Relaxed structures from a DFT study of an N dangling bond (backed by two Si and one Ga) near the interface of Si3N4 on the polar faces of Al0.25Ga0.75N

They can include metastable forms and reference structures, such as a clean host or a free molecule. Learned potentials proposed many of the starting structures, and made any amorphous part.

A periodic cell (Al20Ga55H20N146Si50, charge +1), relaxed in HSE06:
291
Lattice="11.4786 0 0 -0.4415 11.4701 0 -0.3003 -0.2072 23.7841" pbc="T T T"
H 7.353 10.282 0.021
N 10.201 1.199 0.475
N 0.04 6.631 0.535
N 9.173 4.408 0.676
N 6.997 1.975 0.797
N 3.835 2.714 0.829
N 0.753 3.522 0.836
N 6.091 5.021 0.763
N 2.13 8.896 0.849
N 10.571 9.678 0.834
N 4.306 11.076 0.764
N 8.312 7.368 0.925
N 5.252 8.039 0.921
N 1.642 0.413 0.958
N 3.105 5.803 0.962
N 7.484 10.412 1.012
Ga 8.747 2.495 1.247
Ga 10.146 7.856 1.343
Al 9.263 10.966 1.331
Ga 6.548 0.265 1.414
Ga 3.368 0.891 1.438
Al 0.412 1.676 1.357
Ga 5.694 3.184 1.399
Ga 10.953 4.87 1.397
Ga 7.836 5.57 1.446
Ga 1.794 7.048 1.377
Al 0.847 10.186 1.429
Ga 2.583 4.093 1.461
Al 4.768 6.265 1.458
Ga 3.908 9.327 1.496
Ga 6.995 8.625 1.555
N 9.242 10.929 3.246
N 0.369 1.749 3.275
N 8.804 2.507 3.255
N 10.974 4.839 3.31
N 10.114 7.833 3.302
N 0.873 10.068 3.337
N 6.541 0.194 3.367
N 3.506 0.947 3.384
N 5.675 3.312 3.358
N 2.586 4.047 3.408
N 7.838 5.539 3.37
N 4.838 6.32 3.379
N 1.744 7.105 3.375
N 3.91 9.314 3.423
N 6.963 8.604 3.462
Ga 1.699 0.439 3.917
Ga 10.11 1.235 3.946
Ga 7.011 2.002 3.926
Al 3.053 5.822 3.922
Ga 10.561 9.637 3.941
Ga 3.916 2.746 3.987
Ga 0.814 3.513 3.965
Ga 9.214 4.277 3.953
Al 6.102 5.047 3.977
Ga -0.021 6.599 3.996
Ga 8.345 7.331 3.986
Al 5.229 8.07 4.017
Al 2.152 8.845 4.001
Ga 7.467 10.426 3.973
Ga 4.359 11.135 4.034
N 1.711 0.446 5.894
N 10.114 1.213 5.902
N 7.009 1.944 5.904
N 3.914 2.737 5.931
N 0.793 3.53 5.923
N 9.271 4.285 5.906
N 6.129 5.03 5.865
N 3.016 5.833 5.854
N -0.014 6.544 5.947
N 8.357 7.345 5.927
N 5.211 8.118 5.898
N 2.18 8.838 5.907
N 10.554 9.634 5.896
N 7.442 10.442 5.928
N 4.387 11.117 5.988
Al 6.567 0.199 6.53
Ga 8.782 2.486 6.518
Ga 5.689 3.244 6.526
Ga 2.589 4.039 6.514
Al 11.002 4.788 6.522
Ga 7.896 5.541 6.505
Ga 4.795 6.308 6.511
Al 1.736 7.08 6.496
Ga 10.137 7.854 6.546
Ga 6.996 8.63 6.504
Al 3.912 9.351 6.524
Ga 9.23 10.901 6.547
Ga 3.47 0.95 6.559
Ga 0.404 1.722 6.554
Ga 0.85 10.133 6.552
N 6.559 0.199 8.439
N 11.017 4.771 8.422
N 7.862 5.53 8.45
N 1.739 7.077 8.394
N 3.942 9.31 8.418
N 3.442 0.982 8.526
N 0.44 1.681 8.531
N 8.786 2.487 8.47
N 5.658 3.266 8.488
N 2.638 3.993 8.479
N 4.856 6.3 8.473
N 10.141 7.88 8.499
N 6.972 8.608 8.453
N 0.867 10.173 8.533
N 9.236 10.893 8.506
Ga 9.239 4.292 9.044
Al 6.133 5.015 9.042
Ga 8.341 7.343 9.017
Al 5.248 8.074 9.025
Ga 10.115 1.214 9.109
Ga 7.004 1.982 9.085
Al 3.924 2.739 9.085
Ga 0.869 3.498 9.108
Ga 3.051 5.804 9.074
Ga -0.012 6.563 9.058
Ga 2.174 8.838 9.112
Ga 7.448 10.39 9.081
Ga 4.33 11.116 9.056
Al 1.738 0.436 9.169
Ga 10.583 9.667 9.195
N 6.162 4.981 10.941
N 8.376 7.362 10.93
N 5.239 8.073 10.918
N 3.935 2.744 10.989
N 9.257 4.29 10.989
N 3.003 5.835 11.02
N 0.014 6.568 11.011
N 4.283 11.03 11
N 1.704 0.433 11.107
N 10.101 1.27 11.065
N 7.064 1.963 11.063
N 0.867 3.469 11.105
N 2.195 8.782 11.089
N 7.451 10.391 11.051
N 10.578 9.713 11.231
Ga 4.819 6.26 11.543
Ga 6.484 0.148 11.581
Al 0.387 1.701 11.639
Al 8.811 2.55 11.572
Ga 5.697 3.214 11.613
Ga 11.038 4.787 11.601
Ga 7.899 5.597 11.554
Ga 10.135 7.851 11.614
Ga 7.011 8.574 11.562
Al 3.947 9.249 11.594
Ga 3.501 0.949 11.696
Ga 2.644 4.045 11.712
Al 1.708 7.045 11.694
Ga 9.154 10.998 11.738
Ga 0.961 10.095 11.867
H 0.266 1.699 13.237
H 3.744 1.129 13.281
N 6.101 0.013 13.414
N 8.945 2.92 13.382
N 5.04 6.096 13.446
N 8.127 5.742 13.463
N 10.047 7.654 13.499
N 7.009 8.247 13.454
N 2.939 4.332 13.587
N 1.432 7.136 13.576
N 4.069 8.689 13.556
N 5.553 3.134 13.739
N 10.971 4.965 13.721
N 9.028 -0.007 13.819
N 1.56 9.838 13.826
H 4.288 9.624 13.936
H 0.137 3.04 13.997
H 6.516 3.397 13.973
Si 9.117 4.515 13.953
Si 8.421 7.374 14.014
Si 5.501 7.609 14.039
Si 4.541 4.657 14.194
Si -0.14 6.773 14.186
Si 2.392 8.364 14.321
Si 5.606 1.347 14.427
H 9.321 10.968 14.376
Si 6.954 11.189 14.482
Si 8.843 1.7 14.553
N 0.193 3.913 14.572
Si 2.097 4.05 15.004
N 7.266 1.383 15.137
Si 0.872 10.634 15.102
N 1.469 0.858 15.341
N 10.65 10.677 15.542
N 9.014 4.317 15.632
N 4.622 0.531 15.736
N 10.159 1.917 15.708
N 3.188 2.817 15.667
N 8.462 7.86 15.71
N 5.679 7.658 15.753
N 6.563 10.187 15.778
N 4.644 4.844 15.923
N -0.396 6.802 15.905
Si 10.46 3.559 16.025
N 2.788 8.061 16.012
Si 2.969 1.231 16.099
Si -0.115 0.832 16.151
H 8.794 5.129 16.192
N 1.89 5.293 16.208
Si 7.022 8.601 16.284
Si 4.36 7.953 16.743
N 1.278 10.073 16.741
Si 4.426 3.36 16.808
Si 9.792 7.602 16.767
Si 5.244 10.902 16.758
H 6.35 2.122 16.912
Si 3.395 5.427 17.034
Si 0.467 5.778 17.029
Si -0.375 10.224 17.16
N 11.069 4.213 17.434
Si 2.493 9.189 17.44
N 4.222 9.608 17.353
N 5.594 2.387 17.547
H 6.815 6.065 17.688
N 2.573 1.384 17.756
N 10.296 8.933 17.795
N -0.169 0.343 17.858
N 4.024 6.72 17.938
N 6.806 0.155 18.013
N 3.415 4.04 18.035
N 9.4 6.439 17.952
N 7.07 8.791 17.996
H 2.14 0.598 18.213
N 0.597 6.757 18.452
Si 7.923 6.011 18.658
Si 7.336 10.393 18.717
H 8.635 2.185 18.827
Si 2.641 2.746 18.787
Si 10.045 3.9 18.91
Si 5.841 1.308 18.987
N 9.638 2.228 18.962
N 8.347 4.446 19.203
Si 10.559 6.532 19.246
N 2.091 8.865 19.173
Si 10.346 0.7 19.281
N 8.952 10.696 19.342
Si 10.085 9.319 19.494
Si 6.489 8.148 19.562
Si 4.259 6.294 19.663
N 4.949 -0.055 19.791
N 1.283 3.041 19.827
Si 1.597 7.284 19.797
N 3.816 2.301 19.939
N 10.929 4.986 19.916
N 5.406 4.921 20.008
N 2.555 5.878 20.13
N 7.481 6.879 20.098
N 4.879 7.943 20.1
N 6.384 2.504 20.19
N 9.877 7.794 20.174
N 6.62 9.778 20.157
N 2.121 0.338 20.339
Si 7.086 4.075 20.291
N -0.044 9.907 20.433
Si 1.701 10.08 20.418
Si 1.119 4.671 20.474
Si 3.753 0.745 20.646
Si 4.878 3.383 20.597
Si 4.763 9.757 20.641
Si 1.11 1.609 20.908
N 10.974 0.938 21
H -0.399 10.716 20.957
Si 8.673 7.389 21.326
H 0.132 8.23 21.347
N 0.679 7.372 21.395
N 3.12 9.902 21.509
Si 7.239 10.111 21.761
N 8.358 0.291 22.02
N 7.336 4.328 22.027
N 0.759 4.836 22.18
N 9.533 6.038 22.208
N 8.175 8.76 22.169
N 5.511 10.161 22.239
N 4.053 0.949 22.32
N 4.496 3.647 22.253
H 7.559 0.836 22.361
Si 9.801 1.257 22.388
N 1.659 2.305 22.39
N 10.101 3.038 22.381
H 5.452 6.137 22.391
Si -0.179 6.246 22.501
Si 8.949 4.408 22.688
Si 5.753 4.749 22.795
Si 4.037 10.835 22.8
Si 3.413 2.418 22.895
Si 0.36 3.354 22.898
H 1.897 8.679 23.613
H 10.227 9.457 23.597
H 7.956 7.32 23.701
H 4.985 7.881 23.686

A periodic cell (Al20Ga55H20N146Si50, net moment 1 μB), relaxed in HSE06:
291
Lattice="11.4786 0 0 -0.4415 11.4701 0 -0.3003 -0.2072 23.7841" pbc="T T T"
H 7.308 10.306 0.021
N 10.199 1.201 0.473
N 0.04 6.632 0.535
N 9.174 4.409 0.677
N 6.994 1.979 0.801
N 3.833 2.715 0.83
N 0.752 3.523 0.835
N 6.091 5.025 0.764
N 2.125 8.899 0.847
N 10.565 9.68 0.83
N 4.306 11.075 0.769
N 8.307 7.371 0.921
N 5.246 8.04 0.917
N 1.638 0.415 0.958
N 3.102 5.805 0.963
N 7.474 10.418 1.008
Ga 8.745 2.497 1.243
Ga 10.142 7.857 1.336
Al 9.254 10.969 1.321
Ga 6.54 0.271 1.421
Ga 3.365 0.893 1.435
Al 0.407 1.678 1.355
Ga 5.689 3.189 1.397
Ga 10.953 4.872 1.394
Ga 7.835 5.572 1.443
Ga 1.789 7.05 1.375
Al 0.841 10.188 1.425
Ga 2.58 4.094 1.458
Al 4.765 6.266 1.455
Ga 6.99 8.629 1.548
Ga 3.903 9.329 1.496
N 9.231 10.934 3.239
N 0.36 1.753 3.272
N 8.795 2.512 3.252
N 10.966 4.843 3.308
N 10.105 7.837 3.296
N 0.864 10.072 3.333
N 6.53 0.2 3.37
N 3.497 0.951 3.382
N 5.665 3.318 3.356
N 2.578 4.051 3.405
N 7.829 5.543 3.367
N 4.83 6.325 3.376
N 1.735 7.109 3.372
N 3.901 9.317 3.421
N 6.952 8.609 3.455
Ga 1.69 0.443 3.917
Ga 10.101 1.239 3.943
Ga 7.001 2.008 3.927
Al 3.044 5.825 3.921
Ga 10.55 9.643 3.935
Ga 3.906 2.751 3.988
Ga 0.806 3.517 3.965
Ga 9.206 4.282 3.951
Al 6.092 5.051 3.976
Ga -0.03 6.603 3.994
Ga 8.334 7.337 3.982
Al 5.219 8.074 4.016
Al 2.142 8.85 4
Ga 7.457 10.431 3.972
Ga 4.348 11.139 4.035
N 3.003 5.837 5.849
N 1.698 0.454 5.892
N 10.101 1.22 5.896
N 6.993 1.951 5.901
N 3.899 2.744 5.93
N 0.779 3.537 5.92
N 9.256 4.293 5.901
N 6.113 5.036 5.861
N -0.027 6.551 5.944
N 8.341 7.352 5.918
N 5.197 8.123 5.896
N 2.168 8.845 5.901
N 10.539 9.642 5.887
N 7.427 10.448 5.924
N 4.373 11.122 5.986
Al 6.552 0.206 6.532
Ga 8.766 2.492 6.515
Ga 5.673 3.251 6.532
Ga 2.573 4.045 6.522
Al 10.987 4.794 6.524
Ga 7.879 5.549 6.502
Ga 4.778 6.313 6.516
Al 1.725 7.086 6.494
Ga 10.119 7.864 6.541
Ga 6.981 8.636 6.508
Al 3.899 9.357 6.525
Ga 9.216 10.909 6.546
Ga 3.457 0.957 6.563
Ga 0.389 1.731 6.558
Ga 0.836 10.139 6.55
N 6.542 0.206 8.437
N 10.997 4.779 8.419
N 7.835 5.542 8.438
N 1.729 7.085 8.385
N 3.927 9.318 8.416
N 3.427 0.991 8.525
N 0.421 1.691 8.528
N 8.763 2.493 8.457
N 5.637 3.274 8.49
N 2.616 3.999 8.482
N 4.833 6.306 8.475
N 10.114 7.896 8.484
N 6.952 8.616 8.452
N 0.85 10.18 8.524
N 9.217 10.903 8.499
Ga 9.21 4.3 9.037
Ga -0.032 6.583 9.04
Ga 8.32 7.348 9.021
Al 5.228 8.08 9.03
Ga 10.093 1.226 9.111
Ga 6.986 1.99 9.092
Al 3.903 2.748 9.101
Ga 0.848 3.507 9.131
Al 6.112 5.023 9.051
Ga 3.028 5.806 9.09
Ga 2.158 8.846 9.113
Ga 7.431 10.399 9.087
Ga 4.315 11.124 9.064
Al 1.721 0.443 9.168
Ga 10.564 9.68 9.196
N 6.134 4.989 10.945
N 8.35 7.367 10.93
N 5.218 8.075 10.919
N 3.908 2.754 11
N 9.21 4.299 10.961
N 2.974 5.835 11.035
N -0.008 6.61 10.966
N 4.268 11.036 11.005
N 1.689 0.439 11.09
N 10.072 1.283 11.055
N 7.041 1.97 11.062
N 0.832 3.481 11.126
N 2.18 8.793 11.082
N 7.434 10.4 11.051
N 10.559 9.735 11.219
Ga 6.468 0.158 11.592
Al 0.359 1.697 11.648
Al 8.789 2.567 11.58
Ga 5.673 3.218 11.628
Ga 10.989 4.829 11.574
Ga 7.87 5.603 11.579
Ga 4.79 6.262 11.559
Ga 10.11 7.874 11.607
Ga 6.99 8.583 11.566
Al 3.93 9.254 11.601
Ga 3.478 0.956 11.703
Al 1.677 7.057 11.685
Ga 2.612 4.05 11.775
Ga 9.134 11.016 11.755
Ga 0.946 10.106 11.868
H 0.239 1.529 13.227
H 3.705 1.114 13.285
N 6.098 0.023 13.425
N 8.925 2.938 13.386
N 10.733 5.215 13.477
N 8.057 5.752 13.496
N 5.018 6.099 13.456
N 10.001 7.755 13.499
N 6.982 8.269 13.455
N 2.956 4.292 13.642
N 1.398 7.147 13.559
N 4.055 8.686 13.556
N 5.57 3.133 13.737
N 9.021 0.001 13.812
N 1.566 9.834 13.819
H 4.264 9.619 13.944
H 6.54 3.387 13.95
Si 9.128 4.548 13.951
Si 8.39 7.39 14.013
Si 5.486 7.611 14.043
Si -0.193 6.797 14.145
H 0.34 2.847 14.155
Si 4.55 4.65 14.217
Si 2.378 8.35 14.318
H 9.319 10.982 14.366
Si 5.614 1.353 14.453
Si 6.955 11.193 14.489
Si 8.841 1.723 14.57
N 0.478 3.54 14.897
Si 2.132 3.952 15.084
Si 0.892 10.624 15.107
N 7.264 1.384 15.157
N 1.51 0.832 15.369
N 10.668 10.666 15.529
N 9.136 4.309 15.619
N 10.116 1.869 15.749
N 3.319 2.775 15.7
N 8.46 7.857 15.714
N 4.649 0.496 15.762
N 5.681 7.66 15.755
N 6.579 10.184 15.788
N 4.698 4.842 15.947
N -0.388 6.793 15.883
Si 10.596 3.507 15.991
N 2.8 8.06 16.01
Si -0.103 0.826 16.132
Si 3.008 1.208 16.131
H 8.963 5.103 16.218
N 1.94 5.274 16.248
Si 7.027 8.595 16.29
Si 4.365 7.942 16.748
N 1.28 10.046 16.745
Si 4.505 3.352 16.832
Si 9.801 7.588 16.753
Si 5.26 10.882 16.772
H 6.395 2.073 16.924
Si 0.489 5.758 17.012
Si 3.433 5.405 17.051
Si -0.372 10.213 17.148
N 11.067 4.22 17.45
Si 2.502 9.178 17.442
N 4.234 9.592 17.373
N 5.662 2.369 17.573
H 6.807 6.064 17.698
N 2.586 1.37 17.782
N 10.297 8.925 17.786
N -0.156 0.327 17.855
N 9.397 6.439 17.947
N 4.046 6.713 17.95
N 6.833 0.134 18.029
N 7.075 8.779 18.005
N 3.481 4.021 18.06
H 2.055 0.621 18.195
N 0.6 6.753 18.445
H 8.739 2.152 18.517
Si 7.926 6.004 18.653
Si 7.358 10.373 18.727
Si 2.666 2.741 18.794
Si 10.058 3.898 18.893
Si 5.889 1.292 19.004
N 9.644 2.219 18.973
N 8.351 4.439 19.196
Si 10.564 6.521 19.231
N 2.103 8.856 19.18
Si 10.357 0.695 19.272
N 8.969 10.683 19.35
Si 10.102 9.308 19.486
Si 6.497 8.135 19.567
Si 4.268 6.288 19.669
N 4.972 -0.056 19.808
N 1.296 3.039 19.825
Si 1.599 7.275 19.788
N 10.928 4.982 19.925
N 3.81 2.303 19.975
N 5.418 4.916 20.027
N 2.559 5.871 20.128
N 7.493 6.872 20.102
N 4.889 7.936 20.117
N 6.391 2.494 20.218
N 9.892 7.785 20.17
N 6.634 9.764 20.167
Si 7.101 4.062 20.291
N 2.134 0.328 20.355
N -0.032 9.899 20.436
Si 1.713 10.072 20.421
Si 1.121 4.666 20.466
Si 4.889 3.377 20.608
Si 4.778 9.75 20.649
Si 3.766 0.741 20.653
Si 1.124 1.608 20.903
N 10.984 0.943 20.995
H -0.389 10.712 20.951
Si 8.687 7.383 21.32
H 0.143 8.227 21.35
N 0.69 7.369 21.4
N 3.135 9.895 21.516
Si 7.256 10.099 21.766
N 8.37 0.282 22.02
N 7.345 4.326 22.031
N 0.768 4.833 22.18
N 9.541 6.035 22.212
N 8.194 8.75 22.176
H 7.566 0.831 22.34
N 4.063 0.944 22.33
N 4.505 3.647 22.266
N 5.526 10.155 22.251
Si 9.809 1.258 22.376
N 1.664 2.301 22.393
N 10.106 3.037 22.384
H 5.463 6.141 22.395
Si -0.171 6.243 22.494
Si 8.955 4.408 22.687
Si 5.761 4.75 22.792
Si 4.047 10.831 22.802
Si 3.419 2.416 22.894
Si 0.366 3.352 22.895
H 1.893 8.68 23.611
H 10.217 9.457 23.592
H 7.954 7.326 23.696
H 4.977 7.884 23.682

A periodic cell (Al20Ga55H20N146Si50, charge -1), relaxed in HSE06:
291
Lattice="11.4786 0 0 -0.4415 11.4701 0 -0.3003 -0.2072 23.7841" pbc="T T T"
H 7.299 10.312 0.017
N 10.2 1.204 0.47
N 0.04 6.633 0.532
N 9.174 4.412 0.674
N 6.993 1.981 0.798
N 3.832 2.716 0.828
N 0.752 3.525 0.831
N 6.091 5.028 0.763
N 2.124 8.901 0.843
N 10.564 9.683 0.825
N 4.306 11.077 0.766
N 8.306 7.374 0.917
N 5.245 8.043 0.913
N 1.637 0.416 0.954
N 3.101 5.808 0.959
N 7.473 10.421 1.004
Ga 8.746 2.499 1.239
Ga 10.142 7.858 1.332
Al 9.253 10.972 1.316
Ga 6.539 0.274 1.419
Ga 3.364 0.895 1.431
Al 0.406 1.68 1.351
Ga 5.688 3.192 1.393
Ga 10.953 4.874 1.39
Ga 7.834 5.574 1.44
Ga 1.788 7.051 1.373
Al 0.84 10.19 1.422
Ga 2.58 4.096 1.455
Al 4.765 6.268 1.453
Ga 6.989 8.632 1.544
Ga 3.902 9.331 1.493
N 8.793 2.513 3.248
N 9.229 10.935 3.233
N 0.359 1.754 3.268
N 10.965 4.845 3.303
N 10.103 7.839 3.291
N 0.862 10.074 3.328
N 6.528 0.202 3.367
N 3.495 0.953 3.378
N 5.663 3.319 3.353
N 2.577 4.053 3.4
N 7.827 5.545 3.362
N 4.828 6.327 3.372
N 1.734 7.111 3.368
N 6.949 8.611 3.45
N 3.898 9.319 3.418
Ga 1.688 0.445 3.918
Ga 10.099 1.24 3.941
Ga 6.999 2.011 3.927
Ga 9.204 4.284 3.949
Al 3.042 5.827 3.921
Ga 10.548 9.644 3.933
Ga 3.905 2.753 3.989
Ga 0.804 3.518 3.964
Al 6.09 5.053 3.975
Ga -0.032 6.605 3.993
Ga 8.332 7.339 3.98
Al 5.217 8.076 4.015
Al 2.14 8.851 3.999
Ga 7.455 10.432 3.971
Ga 4.346 11.141 4.035
N 3 5.837 5.846
N 1.695 0.455 5.889
N 10.098 1.221 5.891
N 6.989 1.952 5.897
N 3.896 2.745 5.927
N 0.776 3.538 5.914
N 9.253 4.294 5.895
N 6.109 5.037 5.857
N -0.03 6.552 5.937
N 8.337 7.354 5.912
N 5.194 8.123 5.892
N 2.165 8.846 5.897
N 10.536 9.644 5.881
N 7.424 10.449 5.92
N 4.37 11.124 5.983
Al 6.549 0.207 6.535
Ga 8.764 2.494 6.517
Ga 5.67 3.253 6.537
Ga 2.569 4.045 6.527
Al 10.984 4.795 6.525
Ga 7.876 5.55 6.504
Ga 4.775 6.313 6.52
Al 1.722 7.086 6.496
Ga 10.115 7.865 6.542
Ga 6.978 8.637 6.511
Al 3.896 9.358 6.527
Ga 9.213 10.91 6.549
Ga 3.453 0.959 6.568
Ga 0.386 1.732 6.562
Ga 0.832 10.14 6.553
N 6.538 0.207 8.434
N 10.994 4.779 8.411
N 7.831 5.543 8.432
N 1.726 7.084 8.38
N 3.923 9.319 8.412
N 3.424 0.992 8.525
N 0.417 1.692 8.524
N 8.76 2.494 8.452
N 5.632 3.276 8.489
N 2.611 3.998 8.48
N 4.83 6.306 8.474
N 10.108 7.898 8.476
N 6.948 8.616 8.45
N 0.845 10.18 8.52
N 9.213 10.903 8.495
Ga 9.209 4.303 9.048
Ga -0.039 6.583 9.046
Ga 8.317 7.346 9.03
Al 5.224 8.08 9.035
Ga 10.088 1.226 9.117
Ga 6.984 1.992 9.097
Al 3.897 2.751 9.11
Ga 0.839 3.511 9.146
Al 6.112 5.025 9.06
Ga 3.021 5.804 9.097
Ga 2.153 8.844 9.116
Ga 7.428 10.399 9.093
Ga 4.311 11.123 9.071
Al 1.715 0.444 9.172
Ga 10.558 9.678 9.205
N 6.132 4.992 10.949
N 8.344 7.367 10.931
N 5.211 8.075 10.918
N 3.904 2.755 11.005
N 9.203 4.3 10.955
N 2.967 5.829 11.037
N -0.014 6.621 10.954
N 4.265 11.035 11.007
N 1.684 0.437 11.088
N 10.066 1.283 11.053
N 7.036 1.97 11.058
N 0.826 3.478 11.121
N 2.178 8.793 11.076
N 7.429 10.401 11.051
N 10.553 9.739 11.213
Ga 6.465 0.16 11.596
Al 8.787 2.576 11.587
Ga 5.671 3.222 11.634
Ga 10.98 4.843 11.633
Ga 7.873 5.602 11.612
Ga 4.783 6.258 11.563
Ga 10.104 7.872 11.633
Ga 6.987 8.581 11.573
Al 3.924 9.251 11.608
Ga 3.47 0.957 11.707
Al 0.353 1.7 11.653
Al 1.664 7.054 11.685
Ga 2.593 4.048 11.793
Ga 9.13 11.017 11.769
Ga 0.937 10.1 11.871
H 0.236 1.497 13.228
H 3.693 1.109 13.286
N 6.099 0.033 13.428
N 8.915 2.949 13.38
N 10.769 5.18 13.468
N 8.042 5.752 13.523
N 4.995 6.098 13.459
N 1.38 7.138 13.545
N 9.989 7.82 13.518
N 6.971 8.272 13.456
N 4.046 8.676 13.555
N 5.577 3.139 13.735
N 2.946 4.269 13.664
N 9.015 0.007 13.805
N 1.568 9.821 13.809
H 6.548 3.402 13.939
Si 9.21 4.585 13.92
Si 8.393 7.392 14.005
Si 5.482 7.606 14.041
H 4.242 9.607 13.953
Si -0.24 6.731 14.09
Si 4.543 4.646 14.221
H 0.4 2.764 14.263
Si 2.358 8.324 14.306
H 9.317 10.997 14.364
Si 5.622 1.362 14.461
Si 6.959 11.199 14.491
Si 8.833 1.748 14.568
N 0.569 3.335 15.092
Si 2.151 3.914 15.125
Si 0.9 10.602 15.102
N 7.26 1.388 15.166
N 1.558 0.795 15.365
N 10.676 10.688 15.512
N 9.165 4.303 15.6
N 3.378 2.76 15.71
N 8.453 7.851 15.717
N 4.667 0.485 15.771
N 10.083 1.848 15.766
N 5.678 7.661 15.754
N 6.584 10.183 15.789
N -0.395 6.78 15.866
Si 10.604 3.483 16.009
N 4.705 4.849 15.953
N 2.799 8.052 16.006
Si -0.072 0.858 16.098
Si 3.036 1.196 16.135
H 8.992 5.099 16.194
N 1.945 5.261 16.265
Si 7.029 8.591 16.284
Si 9.807 7.583 16.733
Si 4.362 7.941 16.743
N 1.265 10.021 16.744
Si 4.535 3.358 16.842
Si 5.266 10.873 16.771
H 6.411 2.063 16.922
Si 0.478 5.753 16.996
Si 3.437 5.403 17.055
Si -0.387 10.23 17.128
Si 2.495 9.168 17.434
N 4.231 9.588 17.374
N 11.047 4.23 17.469
N 5.691 2.373 17.582
H 6.8 6.069 17.705
N -0.144 0.343 17.842
N 2.596 1.367 17.785
N 10.289 8.935 17.772
N 9.393 6.454 17.949
N 6.841 0.129 18.031
N 4.049 6.714 17.953
N 7.072 8.779 18.004
N 3.503 4.019 18.069
H 2.011 0.64 18.167
N 0.597 6.755 18.44
H 8.773 2.152 18.454
Si 7.927 6.011 18.65
Si 7.367 10.371 18.723
Si 2.672 2.742 18.79
Si 10.056 3.907 18.896
Si 5.909 1.292 19.004
N 9.637 2.224 18.983
N 8.348 4.447 19.2
Si 10.563 6.526 19.223
N 2.108 8.854 19.181
Si 10.364 0.703 19.255
N 8.977 10.688 19.344
Si 10.109 9.311 19.469
Si 6.498 8.138 19.564
Si 4.266 6.293 19.667
N 4.981 -0.048 19.812
N 1.297 3.043 19.82
Si 1.596 7.276 19.779
N 10.923 4.991 19.936
N 3.801 2.311 19.99
N 5.419 4.922 20.036
N 2.558 5.874 20.127
N 7.494 6.877 20.105
N 4.892 7.94 20.12
N 6.389 2.498 20.225
N 9.897 7.793 20.169
N 6.64 9.766 20.167
Si 7.1 4.068 20.29
N 2.138 0.329 20.359
N -0.027 9.902 20.428
Si 1.716 10.073 20.414
Si 1.119 4.671 20.46
Si 4.889 3.381 20.61
Si 4.783 9.754 20.645
Si 3.77 0.745 20.651
Si 1.127 1.612 20.897
H -0.386 10.715 20.941
N 10.987 0.95 20.989
Si 8.691 7.391 21.314
H 0.144 8.231 21.348
N 0.693 7.374 21.403
N 3.14 9.898 21.514
Si 7.261 10.101 21.763
N 8.374 0.285 22.018
N 7.346 4.331 22.033
N 0.771 4.836 22.179
N 9.541 6.041 22.213
N 8.198 8.754 22.179
H 7.569 0.835 22.333
N 4.065 0.947 22.331
N 4.507 3.651 22.27
N 5.531 10.158 22.252
Si 9.813 1.262 22.364
N 1.665 2.304 22.391
N 10.107 3.042 22.382
H 5.464 6.146 22.397
Si -0.17 6.246 22.487
Si 8.956 4.414 22.684
Si 5.762 4.755 22.79
Si 4.05 10.833 22.798
Si 3.419 2.418 22.89
Si 0.367 3.356 22.891
H 1.891 8.682 23.607
H 10.215 9.458 23.587
H 7.954 7.33 23.692
H 4.975 7.886 23.678
